Relaxed surfaces of Lu2Co2Ga (Immm)

Miller indices refer to the conventional cell with roughly a = 4.0 Å, b = 5.3 Å, c = 8.0 Å. A slab's termination, or an adsorbate's site, needn't be the most stable one. Unless it was free, the lattice is the bulk crystal's, which may come from another functional.

A (001) slab (4 Co, 2 Ga and 4 Lu atoms), relaxed in RPBE:
10
Lattice="4.0278 0 0 0 5.4239 0 0 0 22.7225" pbc="T T F"
Lu 2.014 0 7.819
Ga 2.014 2.712 9.206
Co 0 1.234 9.303
Co 0 4.19 9.303
Lu 2.014 0 11.013
Lu 0 2.712 11.71
Co 2.014 1.478 13.42
Co 2.014 3.945 13.42
Ga 0 0 13.517
Lu 0 2.712 14.903

A (001) slab with N added as an adsorbate (8 Co, 4 Ga, 8 Lu and 1 N atoms), relaxed in RPBE with the first 10 atoms held:
21
Lattice="4.0278 5.4239 0 -4.0278 5.4239 0 0 0 22.7225" pbc="T T F"
Lu -2.014 5.424 6.569
Lu 2.014 5.424 6.569
Ga -2.014 2.712 7.956
Ga 2.014 2.712 7.956
Co 0 1.234 8.053
Co 0 4.19 8.053
Co 0 6.657 8.053
Co 0 9.614 8.053
Lu -2.014 5.424 9.763
Lu 2.014 5.424 9.763
Lu 0.019 2.712 10.533
Lu -0.017 8.136 10.533
Co -2.012 4.015 12.163
Co 2.015 6.833 12.163
Co 2.016 4.062 12.318
Ga -4.026 5.424 12.255
Ga 0.001 5.424 12.255
Co -2.013 6.786 12.319
N -2.013 8.136 13.57
Lu -0.174 2.712 13.799
Lu 0.176 8.136 13.798
